Relaxed structures from a DFT study of the reaction SiH2(g) → SiH2* (addition to dangling bonds; the Si atom bridges the two sites) at neighbouring atoms of two dimers in one row (bare Ge and bare Ge) on clean Ge(001)-2×1

They can include metastable forms and reference structures, such as a clean host or a free molecule. Learned potentials proposed many of the starting structures, and made any amorphous part.

A slab (Ge112H36Si), relaxed in r2SCAN+rVV10 with the first 64 atoms held:
149
Lattice="16.001 0 0 0 16.001 0 0 0 27.5" pbc="T T F"
H 2 0.829 6
H 6 0.829 6
H 10.001 0.829 6
H 14.001 0.829 6
H 2 3.171 6
H 6 3.171 6
H 10.001 3.171 6
H 14.001 3.171 6
H 2 4.829 6
H 6 4.829 6
H 10.001 4.829 6
H 14.001 4.829 6
H 2 7.171 6
H 6 7.171 6
H 10.001 7.171 6
H 14.001 7.171 6
H 2 8.83 6
H 6 8.83 6
H 10.001 8.83 6
H 14.001 8.83 6
H 2 11.172 6
H 6 11.172 6
H 10.001 11.172 6
H 14.001 11.172 6
H 2 12.83 6
H 6 12.83 6
H 10.001 12.83 6
H 14.001 12.83 6
H 2 15.172 6
H 6 15.172 6
H 10.001 15.172 6
H 14.001 15.172 6
Ge 2 2 7
Ge 6 2 7
Ge 10.001 2 7
Ge 14.001 2 7
Ge 2 6 7
Ge 6 6 7
Ge 10.001 6 7
Ge 14.001 6 7
Ge 2 10.001 7
Ge 6 10.001 7
Ge 10.001 10.001 7
Ge 14.001 10.001 7
Ge 2 14.001 7
Ge 6 14.001 7
Ge 10.001 14.001 7
Ge 14.001 14.001 7
Ge 0 2 8.414
Ge 4 2 8.414
Ge 8.001 2 8.414
Ge 12.001 2 8.414
Ge 0 6 8.414
Ge 4 6 8.414
Ge 8.001 6 8.414
Ge 12.001 6 8.414
Ge 0 10.001 8.414
Ge 4 10.001 8.414
Ge 8.001 10.001 8.414
Ge 12.001 10.001 8.414
Ge 0 14.001 8.414
Ge 4 14.001 8.414
Ge 8.001 14.001 8.414
Ge 12.001 14.001 8.414
Ge 7.983 0 9.83
Ge 15.971 -0.001 9.833
Ge 4.022 4.004 9.837
Ge 7.942 4.003 9.834
Ge 11.994 4.006 9.84
Ge 15.933 4.001 9.825
Ge 4.055 7.991 9.813
Ge 7.984 7.994 9.813
Ge 12.076 7.985 9.802
Ge 15.993 7.998 9.824
Ge 4.009 12.008 9.816
Ge 7.953 12.005 9.814
Ge 12.042 12.018 9.802
Ge 15.947 12.004 9.821
Ge 4.062 15.998 9.832
Ge 12.035 15.994 9.845
Ge 2.023 0.001 11.144
Ge 1.965 3.998 11.144
Ge 2.035 8 11.148
Ge 10.045 7.96 11.097
Ge 1.972 12 11.148
Ge 10.005 12.046 11.1
Ge 9.953 4.027 11.193
Ge 9.999 15.982 11.193
Ge 13.961 3.998 11.332
Ge 6.017 7.974 11.304
Ge 14.031 7.998 11.317
Ge 5.973 12.014 11.298
Ge 13.985 12.016 11.323
Ge 6.035 15.997 11.346
Ge 14.008 15.991 11.348
Ge 5.985 4.012 11.358
Ge 10.124 10.003 12.342
Ge 1.993 2 12.537
Ge 1.99 5.998 12.535
Ge 2.026 10.001 12.54
Ge 1.987 14.003 12.535
Ge 9.988 2.004 12.559
Ge 9.929 6.037 12.588
Ge 9.976 13.975 12.592
Ge 5.984 9.998 12.698
Ge 5.997 2 12.808
Ge 13.99 2 12.8
Ge 6.019 6.017 12.84
Ge 13.998 6.005 12.788
Ge 14.041 10.002 12.758
Ge 5.992 13.983 12.809
Ge 13.964 13.995 12.825
Ge 8.191 9.984 13.732
Ge 11.918 10.01 13.998
Ge 3.904 1.871 14.135
Ge 0.08 2.123 14.133
Ge 0.081 5.868 14.137
Ge 11.892 6.05 14.109
Ge 3.904 6.131 14.128
Ge 3.95 9.87 14.132
Ge 0.105 10.124 14.124
Ge 0.074 13.861 14.133
Ge 3.899 14.129 14.129
Ge 11.905 1.861 14.155
Ge 8.081 2.137 14.16
Ge 8.05 13.879 14.227
Ge 11.85 14.07 14.157
Ge 8.09 5.986 14.255
Ge 3.005 4.003 14.92
Ge 0.994 7.996 14.92
Ge 3.025 11.992 14.915
Ge 0.977 15.991 14.918
Ge 9.023 0.016 14.984
Ge 10.954 3.966 14.96
Ge 11.199 8.08 15.313
Ge 8.702 8.206 15.341
Ge 8.779 11.731 15.349
Ge 11.268 11.967 15.299
Ge 0.613 3.993 15.747
Ge 3.389 8 15.744
Ge 0.633 11.991 15.743
Ge 3.368 15.998 15.746
Ge 8.586 4.019 15.783
Ge 11.409 15.976 15.751
H 11.783 8.109 16.738
H 11.794 11.872 16.744
H 6.514 10.01 16.856
Si 8.006 9.984 16.889
H 8.441 9.983 18.315

A slab (Ge112H34Si), relaxed in r2SCAN+rVV10 with the first 64 atoms held:
147
Lattice="16.001 0 0 0 16.001 0 0 0 27.5" pbc="T T F"
H 2 0.829 6
H 6 0.829 6
H 10.001 0.829 6
H 14.001 0.829 6
H 2 3.171 6
H 6 3.171 6
H 10.001 3.171 6
H 14.001 3.171 6
H 2 4.829 6
H 6 4.829 6
H 10.001 4.829 6
H 14.001 4.829 6
H 2 7.171 6
H 6 7.171 6
H 10.001 7.171 6
H 14.001 7.171 6
H 2 8.83 6
H 6 8.83 6
H 10.001 8.83 6
H 14.001 8.83 6
H 2 11.172 6
H 6 11.172 6
H 10.001 11.172 6
H 14.001 11.172 6
H 2 12.83 6
H 6 12.83 6
H 10.001 12.83 6
H 14.001 12.83 6
H 2 15.172 6
H 6 15.172 6
H 10.001 15.172 6
H 14.001 15.172 6
Ge 2 2 7
Ge 6 2 7
Ge 10.001 2 7
Ge 14.001 2 7
Ge 2 6 7
Ge 6 6 7
Ge 10.001 6 7
Ge 14.001 6 7
Ge 2 10.001 7
Ge 6 10.001 7
Ge 10.001 10.001 7
Ge 14.001 10.001 7
Ge 2 14.001 7
Ge 6 14.001 7
Ge 10.001 14.001 7
Ge 14.001 14.001 7
Ge 0 2 8.414
Ge 4 2 8.414
Ge 8.001 2 8.414
Ge 12.001 2 8.414
Ge 0 6 8.414
Ge 4 6 8.414
Ge 8.001 6 8.414
Ge 12.001 6 8.414
Ge 0 10.001 8.414
Ge 4 10.001 8.414
Ge 8.001 10.001 8.414
Ge 12.001 10.001 8.414
Ge 0 14.001 8.414
Ge 4 14.001 8.414
Ge 8.001 14.001 8.414
Ge 12.001 14.001 8.414
Ge 4.06 -0.001 9.828
Ge 15.977 0.001 9.826
Ge 4.018 4.005 9.838
Ge 7.94 4.004 9.838
Ge 11.987 4.006 9.845
Ge 15.927 4.002 9.827
Ge 4.056 7.991 9.811
Ge 7.992 7.996 9.821
Ge 12.084 7.985 9.805
Ge 15.995 7.999 9.822
Ge 4.008 12.007 9.815
Ge 7.946 12.004 9.815
Ge 12.047 12.019 9.799
Ge 15.947 12.004 9.82
Ge 7.982 15.994 9.833
Ge 12.042 15.992 9.841
Ge 2.023 0.005 11.144
Ge 1.96 4.002 11.145
Ge 10.06 7.933 11.108
Ge 2.037 8 11.144
Ge 1.972 12 11.147
Ge 10.007 12.025 11.089
Ge 9.946 4.027 11.206
Ge 10.008 15.979 11.19
Ge 6.028 0.007 11.343
Ge 14.017 0.007 11.337
Ge 13.955 4.01 11.336
Ge 6.014 7.969 11.303
Ge 14.042 7.992 11.318
Ge 5.967 12.012 11.303
Ge 13.983 12.008 11.324
Ge 5.98 4.023 11.358
Ge 10.106 9.992 12.349
Ge 1.989 2.003 12.537
Ge 1.988 6.002 12.536
Ge 2.019 10 12.538
Ge 1.984 14.005 12.528
Ge 9.986 1.99 12.559
Ge 9.93 6.028 12.633
Ge 9.944 13.944 12.591
Ge 5.966 9.989 12.699
Ge 5.99 2.01 12.804
Ge 13.983 2.009 12.798
Ge 13.968 6.01 12.805
Ge 14.023 9.999 12.76
Ge 5.966 13.993 12.798
Ge 13.994 14.005 12.797
Ge 6.026 6.024 12.852
Ge 8.168 9.96 13.738
Ge 11.923 9.826 14.046
Ge 3.899 1.878 14.135
Ge 11.894 1.912 14.144
Ge 0.072 2.133 14.131
Ge 0.068 5.872 14.127
Ge 3.903 6.137 14.128
Ge 3.939 9.865 14.136
Ge 0.095 10.122 14.115
Ge 0.081 13.871 14.132
Ge 3.885 14.133 14.129
Ge 11.899 14.157 14.149
Ge 8.069 2.177 14.153
Ge 11.892 6.191 14.169
Ge 8.015 13.916 14.214
Ge 8.084 6.039 14.288
Ge 0.973 0.005 14.918
Ge 3.001 4.011 14.919
Ge 10.992 4.059 14.92
Ge 0.984 7.995 14.916
Ge 3.017 11.99 14.91
Ge 11.144 11.963 14.884
Ge 8.982 0.057 14.976
Ge 8.699 11.763 15.328
Ge 8.837 8.233 15.352
Ge 3.364 0.004 15.747
Ge 0.61 4.005 15.741
Ge 3.377 7.999 15.749
Ge 0.625 11.989 15.735
Ge 11.379 0.032 15.758
Ge 8.628 4.047 15.768
Ge 11.378 8.085 15.774
H 6.515 10.063 16.821
Si 8.004 9.972 16.874
H 8.419 10.063 18.304
